Relaxed structures from a DFT study of F on O's site next to Li on Ga's site in Ga2O3 (C2/m)

They can include metastable forms and reference structures, such as a clean host or a free molecule. Learned potentials proposed many of the starting structures, and made any amorphous part.

A periodic cell (FGa67LiO101, charge +1, net moment 2 μB), relaxed in HSE06:
170
Lattice="-3.3664 -4.563 -11.2802 -1.3865 -12.168 5.6401 -10.8923 6.084 -5.6401" pbc="T T T"
Ga -13.571 1.515 -15.264
O -13.115 -4.558 -13.48
O -13.11 -1.512 -13.488
O -13.103 1.523 -13.488
Ga -10.213 -3.031 -12.916
Ga -10.203 0.006 -12.936
O -9.221 -1.516 -12.635
O -9.267 -4.555 -12.444
Ga -13.48 -6.079 -12.344
Ga -13.462 -3.026 -12.338
Ga -13.441 0.006 -12.325
O -5.371 -4.525 -11.653
O -11.599 -6.082 -11.637
O -11.577 -3.04 -11.642
O -11.547 0 -11.641
O -7.37 -6.088 -11.005
O -13.64 -7.601 -10.92
O -13.645 -4.56 -10.917
O -7.447 -3.034 -10.907
O -13.603 -1.519 -10.914
Ga -11.791 -7.603 -10.27
Ga -11.796 -4.559 -10.268
Ga -11.704 -10.647 -10.237
Ga -5.602 -6.084 -10.24
Ga -5.561 -3.05 -10.239
Ga -11.708 -1.52 -10.234
Ga -11.71 1.516 -10.234
O -9.787 -7.619 -10.012
O -9.79 -4.551 -10.005
O -3.673 -6.083 -9.915
O -9.787 -1.528 -9.895
O -9.796 1.516 -9.909
Li -8.653 -6.085 -9.692
Ga -8.748 -9.156 -9.619
Ga -8.751 -3.017 -9.609
Ga -8.808 0.001 -9.614
O -12.037 -12.162 -9.073
O -12.02 -9.108 -9.086
O -5.918 -7.609 -9.075
O -12.013 -6.082 -9.096
O -5.92 -4.561 -9.068
O -12.027 -3.057 -9.08
O -5.92 -1.529 -9.07
O -12.046 -0.006 -9.071
O -12.027 3.04 -9.082
O -8.353 -12.179 -7.849
O -8.369 -9.104 -7.838
F -8.376 -6.081 -7.834
O -8.362 -3.065 -7.829
O -8.334 -0.003 -7.84
Ga -5.466 -13.69 -7.305
Ga -5.469 -10.639 -7.306
Ga -11.583 -9.122 -7.305
Ga -5.451 -7.599 -7.309
Ga -11.585 -6.08 -7.316
Ga -5.444 -4.557 -7.303
Ga -11.586 -3.041 -7.301
Ga -5.455 -1.522 -7.297
Ga -11.582 -0.005 -7.297
Ga -11.564 3.03 -7.305
O -10.561 -7.593 -7.097
O -10.56 -4.568 -7.094
O -4.486 -12.164 -7.018
O -10.598 -10.641 -7.01
O -4.477 -9.122 -7.006
O -4.466 -6.08 -7.001
O -4.462 -3.038 -7
O -10.592 -1.528 -7.006
O -10.577 1.506 -7.015
O -10.584 4.56 -7.028
Ga -8.689 -13.706 -6.689
Ga -8.689 -10.67 -6.69
Ga -2.542 -3.038 -6.696
Ga -8.683 -1.503 -6.679
Ga -8.675 1.522 -6.677
Ga -8.708 -7.663 -6.592
Ga -8.706 -4.502 -6.585
O -6.803 -13.684 -6.007
O -6.813 -10.632 -6.007
O -12.924 -9.117 -6.017
O -6.82 -7.581 -6.025
O -12.92 -6.082 -6.025
O -6.815 -4.578 -6.016
O -6.8 -1.534 -5.989
O -6.797 1.519 -5.991
O -8.854 -12.166 -5.276
O -8.858 -9.128 -5.259
O -8.865 -6.076 -5.305
O -2.702 -4.556 -5.273
O -2.7 -1.519 -5.292
O -8.837 -0.012 -5.259
O -8.843 3.04 -5.265
O -8.849 -3.031 -5.244
Ga -6.977 -12.175 -4.589
Ga -6.961 -9.134 -4.578
Ga -13.094 -7.609 -4.602
Ga -6.938 -6.078 -4.595
Ga -6.946 -3.026 -4.569
Ga -6.955 0.002 -4.577
Ga -6.956 3.041 -4.582
O -5.047 -15.212 -4.266
O -5.069 -12.165 -4.271
O -5.058 -9.112 -4.273
O -11.168 -7.609 -4.315
O -5.037 -6.077 -4.271
O -11.172 -4.561 -4.314
O -5.048 -3.048 -4.267
O -11.19 -1.514 -4.269
O -5.051 0 -4.266
O -11.175 1.52 -4.265
Ga -4.086 -13.684 -3.977
Ga -4.094 -10.642 -3.976
Ga -10.208 -9.133 -3.958
Ga -4.054 -7.6 -3.981
Ga -10.206 -6.085 -3.979
Ga -4.045 -4.558 -3.974
Ga -10.219 -3.034 -3.964
Ga -4.056 -1.522 -4.013
Ga -10.196 0.002 -3.977
Ga -10.204 3.051 -3.984
O -7.302 -10.649 -3.429
O -7.302 -7.594 -3.446
O -7.28 -4.554 -3.428
O -7.248 -1.518 -3.384
O -7.278 1.513 -3.411
O -3.592 -13.683 -2.214
O -3.602 -10.645 -2.212
O -9.726 -9.125 -2.197
O -3.597 -7.602 -2.207
O -9.735 -6.085 -2.214
O -3.636 -4.538 -2.191
O -9.745 -3.039 -2.201
O -3.629 -1.524 -2.247
O -3.64 1.49 -2.191
Ga -6.841 -10.65 -1.652
Ga -6.841 -7.608 -1.665
Ga -6.847 -4.575 -1.647
Ga -6.846 -1.52 -1.598
O -5.853 -12.171 -1.367
O -5.853 -9.127 -1.378
O -5.854 -6.088 -1.368
O -11.984 -4.555 -1.393
O -5.901 -3.052 -1.173
Ga -3.934 -12.166 -1.053
Ga -3.932 -6.077 -1.051
Ga -10.09 -4.571 -1.054
Ga -3.937 -9.124 -1.049
Ga -10.067 -7.604 -1.037
Ga -3.901 -3.003 -1.013
Ga -3.905 -0.046 -1.013
O -2.037 -9.137 -0.374
O -8.18 -7.599 -0.362
O -2.039 -6.095 -0.37
O -8.208 -4.563 -0.369
O -1.999 -3.087 -0.374
O -4.095 -10.655 0.362
O -4.096 -7.613 0.358
O -10.238 -6.084 0.365
O -4.076 -4.576 0.366
Ga -2.207 -10.647 1.036
Ga -2.213 -7.6 1.043
Ga -2.186 -4.559 1.036
O -6.429 -9.135 1.369
O -6.417 -6.082 1.374
Ga -5.44 -10.655 1.664
Ga -5.442 -7.616 1.652
O -2.519 -12.171 2.19
O -2.542 -9.13 2.195
O -2.554 -6.078 2.199
Ga -2.069 -12.169 3.97

A periodic cell (FGa67LiO101, net moment 1 μB), relaxed in HSE06:
170
Lattice="-3.3664 -4.563 -11.2802 -1.3865 -12.168 5.6401 -10.8923 6.084 -5.6401" pbc="T T T"
Ga -13.567 1.514 -15.263
O -13.122 -4.557 -13.483
O -13.12 -1.514 -13.489
O -13.116 1.516 -13.483
Ga -10.211 -3.033 -12.919
Ga -10.203 0.004 -12.939
O -9.219 -1.517 -12.636
O -9.256 -4.552 -12.465
Ga -13.45 -6.09 -12.331
Ga -13.463 -3.03 -12.337
Ga -13.448 0.002 -12.321
O -5.364 -4.516 -11.652
O -11.582 -6.054 -11.647
O -11.575 -3.032 -11.645
O -11.548 -0.004 -11.642
O -7.383 -6.081 -11.01
O -13.585 -7.6 -10.92
O -13.646 -4.547 -10.921
O -7.439 -3.03 -10.909
O -13.607 -1.517 -10.912
Ga -11.799 -4.569 -10.265
Ga -11.708 -10.642 -10.231
Ga -11.664 -7.607 -10.216
Ga -5.618 -6.085 -10.242
Ga -5.543 -3.046 -10.243
Ga -11.704 -1.523 -10.239
Ga -11.713 1.516 -10.234
O -9.797 -4.546 -9.994
O -9.845 -7.607 -9.921
O -3.68 -6.08 -9.914
O -9.781 -1.532 -9.898
O -9.797 1.513 -9.908
Li -8.748 -6.169 -9.726
Ga -8.852 -9.06 -9.631
Ga -8.742 -3.023 -9.613
Ga -8.803 -0.001 -9.62
O -12.049 -12.17 -9.072
O -12.099 -9.14 -9.069
O -5.922 -7.604 -9.07
O -12.08 -6.058 -9.081
O -5.909 -4.553 -9.073
O -12.029 -3.053 -9.083
O -5.913 -1.527 -9.074
O -12.04 -0.01 -9.075
O -12.03 3.038 -9.081
O -8.348 -12.182 -7.849
O -8.363 -9.119 -7.837
F -8.373 -6.079 -7.826
O -8.361 -3.064 -7.832
O -8.339 -0.002 -7.843
Ga -5.457 -10.647 -7.302
Ga -11.591 -9.129 -7.314
Ga -5.46 -7.601 -7.305
Ga -11.586 -6.086 -7.325
Ga -5.443 -4.557 -7.305
Ga -11.586 -3.044 -7.305
Ga -5.45 -1.521 -7.3
Ga -11.592 -0.006 -7.296
Ga -11.584 3.03 -7.3
O -10.56 -4.57 -7.097
O -4.467 -12.168 -7.013
O -10.6 -10.645 -7.005
O -4.48 -9.121 -7.003
O -10.595 -7.601 -7.018
O -4.472 -6.084 -6.998
O -4.459 -3.038 -7.009
O -10.595 -1.528 -7.01
O -10.589 1.507 -7.018
O -10.592 4.554 -7.023
Ga -8.685 -13.704 -6.687
Ga -8.682 -10.664 -6.705
Ga -2.541 -3.04 -6.694
Ga -8.684 -1.505 -6.682
Ga -8.686 1.522 -6.676
Ga -8.72 -7.676 -6.619
Ga -8.704 -4.511 -6.593
O -6.791 -13.683 -6.01
O -6.801 -10.641 -6.002
O -12.93 -9.126 -6.01
O -6.825 -7.585 -6.021
O -12.922 -6.076 -6.02
O -6.814 -4.578 -6.024
O -6.801 -1.53 -5.999
O -6.799 1.517 -5.993
O -8.846 -12.168 -5.277
O -8.855 -9.134 -5.252
O -8.867 -6.081 -5.307
O -2.707 -4.562 -5.271
O -8.848 -3.03 -5.255
O -2.7 -1.516 -5.289
O -8.847 -0.005 -5.266
O -8.852 3.034 -5.265
Ga -6.96 -12.176 -4.594
Ga -6.963 -9.134 -4.58
Ga -13.094 -7.609 -4.6
Ga -6.947 -6.082 -4.601
Ga -6.946 -3.025 -4.562
Ga -6.958 0.004 -4.582
Ga -6.957 3.044 -4.584
O -5.025 -15.201 -4.267
O -5.047 -12.175 -4.268
O -5.058 -9.111 -4.269
O -11.175 -7.61 -4.284
O -5.043 -6.076 -4.27
O -11.167 -4.561 -4.317
O -5.041 -3.044 -4.296
O -11.186 -1.518 -4.274
O -5.051 0.003 -4.262
O -11.192 1.52 -4.267
Ga -4.03 -13.684 -3.985
Ga -4.088 -10.642 -3.974
Ga -10.209 -9.135 -3.96
Ga -4.056 -7.597 -3.975
Ga -10.202 -6.087 -3.98
Ga -4.049 -4.557 -3.967
Ga -10.21 -3.035 -3.966
Ga -4.054 -1.52 -4.004
Ga -10.205 0.006 -3.978
Ga -10.218 3.05 -3.986
O -7.291 -10.654 -3.429
O -7.304 -7.598 -3.444
O -7.298 -4.564 -3.445
O -7.27 -1.503 -3.404
O -7.279 1.516 -3.415
O -3.586 -1.516 -2.252
O -3.594 -13.682 -2.206
O -3.613 -10.638 -2.205
O -9.73 -9.131 -2.196
O -3.6 -7.599 -2.202
O -9.739 -6.088 -2.214
O -3.6 -4.549 -2.196
O -9.73 -3.041 -2.208
O -3.633 1.495 -2.191
Ga -6.846 -7.603 -1.663
Ga -6.838 -4.565 -1.658
Ga -6.84 -10.649 -1.65
Ga -6.835 -1.524 -1.612
O -5.852 -12.169 -1.361
O -5.857 -9.124 -1.374
O -5.853 -6.088 -1.378
O -11.967 -4.555 -1.389
O -5.849 -3.046 -1.403
Ga -3.931 -12.164 -1.05
Ga -3.941 -9.117 -1.044
Ga -10.073 -7.605 -1.038
Ga -3.94 -6.065 -1.037
Ga -10.062 -4.564 -1.04
Ga -3.932 -3.006 -1.017
Ga -3.9 -0.049 -1.017
O -2.036 -9.137 -0.375
O -8.185 -7.613 -0.363
O -2.043 -6.1 -0.365
O -8.195 -4.589 -0.381
O -2.013 -3.085 -0.366
O -4.096 -10.65 0.367
O -4.096 -7.615 0.363
O -10.241 -6.098 0.361
O -4.101 -4.575 0.371
Ga -2.202 -10.649 1.034
Ga -2.21 -7.601 1.044
Ga -2.221 -4.557 1.043
O -6.428 -9.124 1.373
O -6.433 -6.077 1.382
Ga -5.442 -10.647 1.667
Ga -5.447 -7.592 1.654
O -2.513 -12.167 2.194
O -2.53 -9.132 2.198
O -2.541 -6.087 2.205
Ga -2.059 -12.167 3.973
Ga -2.082 -9.129 3.977

A periodic cell (FGa67LiO101, charge -1), relaxed in HSE06:
170
Lattice="-3.3664 -4.563 -11.2802 -1.3865 -12.168 5.6401 -10.8923 6.084 -5.6401" pbc="T T T"
Ga -13.584 1.517 -15.267
O -13.113 -4.558 -13.49
O -13.13 -1.512 -13.493
O -13.129 1.516 -13.486
Ga -10.203 -3.039 -12.931
Ga -10.204 0.003 -12.941
O -9.209 -4.554 -12.686
O -9.216 -1.514 -12.649
Ga -13.428 -6.081 -12.317
Ga -13.436 -3.039 -12.326
Ga -13.451 -0.001 -12.323
O -11.571 -6.08 -11.657
O -11.566 -3.003 -11.663
O -5.379 -4.518 -11.646
O -11.552 0.01 -11.649
O -7.4 -6.083 -11.016
O -13.593 -7.613 -10.922
O -13.594 -4.548 -10.921
O -7.462 -3.029 -10.906
O -13.609 -1.503 -10.918
Ga -11.711 -10.639 -10.233
Ga -11.676 -7.597 -10.212
Ga -5.64 -6.082 -10.243
Ga -11.674 -4.569 -10.213
Ga -5.577 -3.045 -10.238
Ga -11.705 -1.53 -10.235
Ga -11.709 1.513 -10.24
O -9.86 -7.615 -9.918
O -3.692 -6.08 -9.917
O -9.858 -4.557 -9.916
O -9.797 -1.538 -9.896
O -9.793 1.501 -9.911
Li -8.855 -6.087 -9.768
Ga -8.854 -9.052 -9.627
Ga -8.847 -3.123 -9.63
Ga -8.805 -0.027 -9.626
O -12.05 -12.168 -9.075
O -12.108 -9.145 -9.068
O -5.918 -7.608 -9.068
O -12.14 -6.082 -9.066
O -5.916 -4.557 -9.069
O -12.108 -3.023 -9.067
O -5.9 -1.516 -9.074
O -12.051 -0.002 -9.077
O -12.027 3.036 -9.086
O -8.348 -12.181 -7.843
O -8.362 -9.119 -7.833
F -8.374 -6.088 -7.809
O -8.359 -3.056 -7.836
O -8.34 0 -7.849
Ga -5.446 -13.689 -7.298
Ga -5.443 -10.648 -7.3
Ga -11.593 -9.127 -7.317
Ga -5.451 -7.607 -7.304
Ga -11.588 -6.084 -7.332
Ga -5.455 -4.559 -7.303
Ga -11.595 -3.042 -7.314
Ga -5.453 -1.52 -7.299
Ga -11.595 -0.006 -7.301
Ga -11.592 3.031 -7.303
O -4.456 -12.168 -7.009
O -10.6 -10.644 -7.007
O -4.466 -9.124 -7.001
O -10.597 -7.602 -7.013
O -4.478 -6.082 -6.997
O -10.596 -4.567 -7.013
O -4.469 -3.041 -7.005
O -10.6 -1.526 -7.008
O -10.594 1.509 -7.021
O -10.604 4.556 -7.025
Ga -8.689 -13.711 -6.674
Ga -8.682 -10.664 -6.7
Ga -2.55 -3.043 -6.691
Ga -8.682 -1.515 -6.704
Ga -8.688 1.518 -6.681
Ga -8.72 -7.672 -6.619
Ga -8.718 -4.503 -6.621
O -6.788 -13.675 -6.004
O -6.793 -10.639 -6.003
O -12.933 -9.127 -6.013
O -6.817 -7.594 -6.018
O -12.927 -6.083 -6.015
O -6.822 -4.581 -6.021
O -6.802 -1.527 -6.003
O -6.801 1.522 -6.003
O -8.842 -12.164 -5.276
O -8.85 -9.136 -5.252
O -8.866 -6.088 -5.3
O -2.713 -4.556 -5.271
O -8.853 -3.035 -5.255
O -2.706 -1.52 -5.288
O -8.849 -0.002 -5.276
O -8.861 3.041 -5.272
Ga -6.947 -12.172 -4.595
Ga -6.946 -9.135 -4.583
Ga -13.097 -7.608 -4.603
Ga -6.952 -6.081 -4.602
Ga -6.958 -3.027 -4.568
Ga -6.962 0.003 -4.578
Ga -6.962 3.045 -4.59
O -5.042 -15.199 -4.266
O -5.029 -12.161 -4.269
O -5.037 -9.12 -4.267
O -11.177 -7.617 -4.284
O -5.044 -6.077 -4.268
O -11.177 -4.564 -4.284
O -5.048 -3.042 -4.293
O -11.185 -1.518 -4.274
O -5.047 0.006 -4.292
O -11.191 1.518 -4.271
Ga -4.037 -13.686 -3.985
Ga -4.033 -10.641 -3.981
Ga -10.209 -9.144 -3.965
Ga -4.048 -7.596 -3.973
Ga -10.205 -6.09 -3.981
Ga -4.054 -4.554 -3.966
Ga -10.21 -3.037 -3.966
Ga -4.06 -1.517 -3.998
Ga -10.199 0.005 -3.982
Ga -10.225 3.052 -3.988
O -7.286 -10.649 -3.431
O -7.293 -7.603 -3.444
O -7.3 -4.568 -3.443
O -7.292 -1.514 -3.42
O -7.298 1.528 -3.432
O -3.556 -1.521 -2.257
O -3.61 -13.689 -2.203
O -3.615 -10.637 -2.196
O -9.737 -9.13 -2.198
O -3.614 -7.591 -2.194
O -9.745 -6.093 -2.213
O -3.604 -4.548 -2.195
O -9.737 -3.043 -2.205
O -3.598 1.509 -2.196
Ga -6.837 -10.648 -1.652
Ga -6.846 -7.601 -1.66
Ga -6.844 -4.559 -1.655
Ga -6.83 -1.515 -1.624
O -5.851 -12.168 -1.369
O -5.858 -9.121 -1.37
O -5.859 -6.084 -1.373
O -11.977 -4.561 -1.384
O -5.848 -3.045 -1.411
Ga -3.931 -12.166 -1.049
Ga -3.941 -9.116 -1.04
Ga -10.083 -7.605 -1.038
Ga -3.946 -6.06 -1.031
Ga -10.07 -4.564 -1.041
Ga -3.936 -2.998 -1.02
Ga -3.931 -0.041 -1.02
O -2.041 -9.129 -0.367
O -8.189 -7.613 -0.365
O -2.045 -6.098 -0.365
O -8.203 -4.6 -0.382
O -2.017 -3.089 -0.366
O -4.098 -10.647 0.371
O -4.1 -7.61 0.37
O -10.252 -6.102 0.362
O -4.103 -4.576 0.374
Ga -2.204 -10.648 1.036
Ga -2.209 -7.602 1.044
Ga -2.221 -4.558 1.041
O -6.43 -9.123 1.373
O -6.435 -6.075 1.385
Ga -5.443 -10.646 1.674
Ga -5.451 -7.591 1.663
O -2.518 -12.169 2.193
O -2.528 -9.128 2.203
O -2.536 -6.087 2.208
Ga -2.081 -12.166 3.976

A periodic cell (FGa67LiO101, charge +1, net moment 2 μB), relaxed in DD-r2SCAN (26.5% exact exchange):
170
Lattice="-3.3153 -4.5262 -11.2031 -1.3831 -12.0698 5.6015 -10.7797 6.0349 -5.6015" pbc="T T T"
Ga -13.412 1.502 -15.158
O -12.958 -4.522 -13.386
O -12.952 -1.501 -13.394
O -12.946 1.51 -13.396
Ga -10.095 -3.011 -12.833
Ga -10.089 0.005 -12.848
O -9.11 -1.505 -12.552
O -9.147 -4.519 -12.396
Ga -13.328 -6.029 -12.257
Ga -13.31 -3.002 -12.252
Ga -13.29 0.006 -12.239
O -5.304 -4.49 -11.568
O -11.437 -3.024 -11.553
O -11.414 -0.003 -11.556
O -11.456 -6.033 -11.546
O -7.295 -6.039 -10.933
O -13.499 -7.538 -10.85
O -13.503 -4.525 -10.847
O -7.365 -3.012 -10.837
O -13.456 -1.51 -10.843
Ga -11.576 -10.559 -10.166
Ga -11.672 -7.539 -10.195
Ga -5.537 -6.035 -10.173
Ga -11.676 -4.525 -10.193
Ga -5.494 -3.029 -10.171
Ga -11.579 -1.51 -10.164
Ga -11.584 1.504 -10.163
O -9.677 -7.55 -9.879
O -9.68 -4.522 -9.873
O -3.627 -6.033 -9.842
O -9.678 -1.519 -9.822
O -9.69 1.505 -9.838
Li -8.518 -6.036 -9.59
Ga -8.629 -9.092 -9.539
Ga -8.632 -2.983 -9.531
Ga -8.705 0.003 -9.546
O -11.915 -12.061 -9.01
O -11.902 -9.033 -9.022
O -5.861 -7.546 -9.01
O -11.905 -6.033 -9.03
O -5.863 -4.525 -9.004
O -11.908 -3.034 -9.016
O -5.861 -1.519 -9.008
O -11.922 -0.008 -9.009
O -11.905 3.016 -9.019
O -8.253 -12.079 -7.795
O -8.262 -9.033 -7.773
F -8.267 -6.032 -7.763
O -8.256 -3.037 -7.766
O -8.237 -0.001 -7.785
Ga -5.408 -13.579 -7.254
Ga -5.411 -10.553 -7.255
Ga -11.467 -9.049 -7.255
Ga -5.392 -7.538 -7.257
Ga -11.471 -6.031 -7.265
Ga -5.385 -4.521 -7.252
Ga -11.47 -3.016 -7.25
Ga -11.452 3.008 -7.253
Ga -5.398 -1.511 -7.247
Ga -11.467 -0.004 -7.246
O -10.445 -7.531 -7.058
O -10.444 -4.532 -7.055
O -4.43 -12.065 -6.973
O -10.484 -10.554 -6.964
O -4.42 -9.049 -6.961
O -4.408 -6.032 -6.955
O -4.405 -3.014 -6.957
O -10.479 -1.515 -6.959
O -10.467 1.497 -6.968
O -10.473 4.525 -6.981
Ga -8.595 -13.596 -6.644
Ga -8.595 -10.585 -6.637
Ga -2.505 -3.014 -6.649
Ga -8.589 -1.489 -6.627
Ga -8.583 1.512 -6.629
Ga -8.613 -7.6 -6.542
Ga -8.611 -4.466 -6.536
O -6.728 -13.574 -5.961
O -6.735 -10.548 -5.958
O -12.789 -9.044 -5.971
O -6.741 -7.52 -5.976
O -12.786 -6.032 -5.978
O -6.737 -4.541 -5.969
O -6.723 -1.52 -5.944
O -6.722 1.508 -5.947
O -8.776 -6.028 -5.269
O -2.668 -1.507 -5.259
O -8.766 -12.068 -5.242
O -8.77 -9.055 -5.223
O -2.67 -4.521 -5.241
O -8.761 -3.006 -5.211
O -8.751 -0.009 -5.227
O -8.755 3.02 -5.232
Ga -6.907 -12.078 -4.557
Ga -12.965 -7.547 -4.569
Ga -6.866 -6.03 -4.562
Ga -6.885 3.017 -4.551
Ga -6.889 -9.061 -4.545
Ga -6.875 -3.001 -4.536
Ga -6.884 0.003 -4.545
O -11.057 -7.546 -4.282
O -11.06 -4.523 -4.282
O -4.996 -15.091 -4.232
O -5.018 -12.068 -4.238
O -5.005 -9.038 -4.24
O -4.983 -6.029 -4.238
O -4.994 -3.023 -4.237
O -11.081 -1.5 -4.234
O -4.997 0 -4.236
O -11.066 1.509 -4.23
Ga -4.002 -7.539 -3.952
Ga -4.006 -1.509 -3.984
Ga -10.097 3.028 -3.954
Ga -4.039 -13.575 -3.948
Ga -4.047 -10.557 -3.948
Ga -10.102 -9.058 -3.928
Ga -10.097 -6.034 -3.948
Ga -3.994 -4.522 -3.945
Ga -10.111 -3.008 -3.934
Ga -10.088 0.004 -3.947
O -7.237 -10.564 -3.403
O -7.236 -7.534 -3.42
O -7.218 -4.52 -3.406
O -7.192 -1.504 -3.367
O -7.217 1.504 -3.391
O -3.546 -13.573 -2.199
O -3.557 -10.56 -2.197
O -9.624 -9.049 -2.18
O -3.55 -7.543 -2.192
O -9.631 -6.034 -2.195
O -3.581 -4.505 -2.177
O -9.64 -3.014 -2.183
O -3.566 -1.511 -2.234
O -3.586 1.481 -2.178
Ga -6.779 -7.545 -1.653
Ga -6.78 -10.564 -1.639
Ga -6.779 -4.533 -1.639
Ga -6.775 -1.508 -1.595
O -5.794 -12.074 -1.362
O -5.794 -9.053 -1.371
O -5.794 -6.038 -1.361
O -11.869 -4.518 -1.384
O -5.832 -3.026 -1.202
Ga -3.894 -12.068 -1.044
Ga -3.897 -9.051 -1.041
Ga -9.971 -7.541 -1.027
Ga -3.892 -6.028 -1.045
Ga -9.991 -4.533 -1.043
Ga -3.873 -2.978 -1.013
Ga -3.876 -0.046 -1.013
O -2.015 -9.063 -0.367
O -8.1 -7.535 -0.354
O -2.018 -6.045 -0.361
O -8.12 -4.517 -0.356
O -1.983 -3.059 -0.365
O -4.06 -10.568 0.356
O -4.061 -7.551 0.353
O -10.144 -6.031 0.361
O -4.045 -4.537 0.36
Ga -2.189 -10.56 1.03
Ga -2.196 -7.537 1.037
Ga -2.17 -4.519 1.028
O -6.373 -9.061 1.363
O -6.358 -6.029 1.371
Ga -5.389 -7.556 1.643
Ga -5.386 -10.569 1.654
O -2.507 -12.071 2.176
O -2.53 -9.055 2.182
O -2.547 -6.026 2.186
Ga -2.066 -12.07 3.944

A periodic cell (FGa67LiO101, net moment 1 μB), relaxed in DD-r2SCAN (26.5% exact exchange):
170
Lattice="-3.3153 -4.5262 -11.2031 -1.3831 -12.0698 5.6015 -10.7797 6.0349 -5.6015" pbc="T T T"
Ga -13.41 1.503 -15.157
O -12.967 -4.52 -13.391
O -12.964 -1.502 -13.396
O -12.961 1.504 -13.391
Ga -10.09 0.004 -12.852
Ga -10.094 -3.012 -12.835
O -9.109 -1.505 -12.553
O -9.138 -4.514 -12.412
Ga -13.312 -3.005 -12.252
Ga -13.301 -6.04 -12.247
Ga -13.297 0.002 -12.236
O -11.447 -6 -11.561
O -5.296 -4.481 -11.567
O -11.437 -3.014 -11.557
O -11.417 -0.005 -11.559
O -7.305 -6.03 -10.935
O -13.506 -4.51 -10.851
O -13.442 -7.537 -10.85
O -7.356 -3.007 -10.839
O -13.46 -1.507 -10.841
Ga -11.582 -10.554 -10.162
Ga -5.553 -6.034 -10.171
Ga -11.681 -4.533 -10.191
Ga -5.476 -3.022 -10.174
Ga -11.576 -1.512 -10.169
Ga -11.587 1.504 -10.165
Ga -11.542 -7.542 -10.148
O -9.691 -4.515 -9.871
O -9.738 -7.542 -9.844
O -3.634 -6.029 -9.841
O -9.672 -1.523 -9.825
O -9.691 1.501 -9.838
Ga -8.745 -8.984 -9.563
Li -8.632 -6.127 -9.639
Ga -8.701 0 -9.554
Ga -8.626 -2.992 -9.537
O -11.928 -12.069 -9.01
O -11.978 -9.063 -9.007
O -5.862 -7.541 -9.005
O -11.967 -6.01 -9.017
O -5.849 -4.515 -9.007
O -11.912 -3.029 -9.019
O -5.854 -1.516 -9.011
O -11.918 -0.011 -9.012
O -11.91 3.014 -9.018
O -8.249 -12.082 -7.796
O -8.262 -9.044 -7.783
F -8.27 -6.029 -7.765
O -8.256 -3.037 -7.771
O -8.242 -0.001 -7.789
Ga -5.399 -10.56 -7.252
Ga -11.475 -9.054 -7.265
Ga -5.4 -7.54 -7.254
Ga -11.471 -6.037 -7.275
Ga -5.384 -4.52 -7.253
Ga -11.471 -3.019 -7.255
Ga -5.393 -1.509 -7.25
Ga -11.471 3.007 -7.25
Ga -11.476 -0.005 -7.246
O -10.446 -4.533 -7.058
O -4.413 -12.07 -6.968
O -10.487 -10.558 -6.96
O -4.424 -9.047 -6.958
O -10.482 -7.539 -6.972
O -4.415 -6.034 -6.951
O -4.404 -3.013 -6.962
O -10.482 -1.516 -6.964
O -10.478 1.497 -6.971
O -10.481 4.518 -6.977
Ga -8.589 -10.576 -6.658
Ga -8.592 -13.592 -6.643
Ga -8.625 -7.611 -6.576
Ga -2.505 -3.015 -6.647
Ga -8.591 -1.491 -6.631
Ga -8.593 1.511 -6.63
Ga -8.61 -4.476 -6.547
O -6.717 -13.573 -5.964
O -6.725 -10.555 -5.957
O -12.796 -9.052 -5.965
O -6.749 -7.523 -5.976
O -12.788 -6.026 -5.975
O -6.737 -4.542 -5.977
O -6.724 -1.515 -5.953
O -6.724 1.506 -5.949
O -8.778 -6.032 -5.274
O -2.669 -1.503 -5.255
O -8.759 -12.07 -5.245
O -8.767 -9.061 -5.221
O -2.675 -4.525 -5.238
O -8.76 -3.006 -5.221
O -8.759 -0.004 -5.233
O -8.764 3.012 -5.233
Ga -6.891 -12.079 -4.563
Ga -12.965 -7.547 -4.568
Ga -6.876 -6.033 -4.568
Ga -6.887 3.021 -4.554
Ga -6.893 -9.06 -4.55
Ga -6.876 -3 -4.531
Ga -6.887 0.005 -4.55
O -11.066 -7.548 -4.252
O -11.056 -4.523 -4.285
O -4.989 -3.02 -4.263
O -4.974 -15.077 -4.234
O -4.997 -12.078 -4.236
O -5.007 -9.036 -4.237
O -4.99 -6.027 -4.238
O -11.076 -1.505 -4.241
O -4.997 0.004 -4.233
O -11.083 1.509 -4.233
Ga -3.981 -13.573 -3.956
Ga -10.095 -6.037 -3.952
Ga -4.006 -1.507 -3.975
Ga -10.111 3.027 -3.958
Ga -4.043 -10.556 -3.946
Ga -10.102 -9.06 -3.933
Ga -4.005 -7.535 -3.947
Ga -4 -4.519 -3.938
Ga -10.103 -3.01 -3.937
Ga -10.098 0.007 -3.95
O -7.226 -10.568 -3.405
O -7.239 -7.537 -3.42
O -7.233 -4.528 -3.421
O -7.208 -1.492 -3.381
O -7.217 1.507 -3.394
O -3.549 -13.571 -2.19
O -3.569 -10.551 -2.191
O -9.628 -9.056 -2.181
O -3.554 -7.537 -2.187
O -9.638 -6.038 -2.198
O -3.554 -4.513 -2.18
O -9.627 -3.016 -2.191
O -3.535 -1.506 -2.236
O -3.581 1.487 -2.178
Ga -6.785 -7.541 -1.652
Ga -6.78 -10.563 -1.639
Ga -6.777 -4.527 -1.647
Ga -6.768 -1.508 -1.603
O -5.794 -12.071 -1.357
O -5.799 -9.05 -1.368
O -5.794 -6.039 -1.371
O -11.853 -4.519 -1.382
O -5.791 -3.022 -1.396
Ga -3.892 -12.066 -1.042
Ga -3.902 -9.043 -1.036
Ga -9.977 -7.542 -1.03
Ga -3.9 -6.016 -1.03
Ga -9.966 -4.527 -1.031
Ga -3.895 -2.982 -1.008
Ga -3.871 -0.047 -1.015
O -2.015 -9.063 -0.368
O -8.107 -7.55 -0.357
O -2.021 -6.05 -0.358
O -8.116 -4.549 -0.374
O -1.994 -3.057 -0.357
O -4.062 -10.563 0.36
O -4.062 -7.553 0.357
O -10.15 -6.047 0.355
O -4.067 -4.538 0.365
Ga -2.186 -10.562 1.027
Ga -2.194 -7.538 1.037
Ga -2.205 -4.519 1.037
O -6.373 -9.049 1.366
O -6.378 -6.024 1.375
Ga -5.395 -7.528 1.643
Ga -5.389 -10.559 1.656
O -2.502 -12.067 2.179
O -2.519 -9.057 2.183
O -2.53 -6.037 2.191
Ga -2.057 -12.068 3.946
Ga -2.076 -9.055 3.949
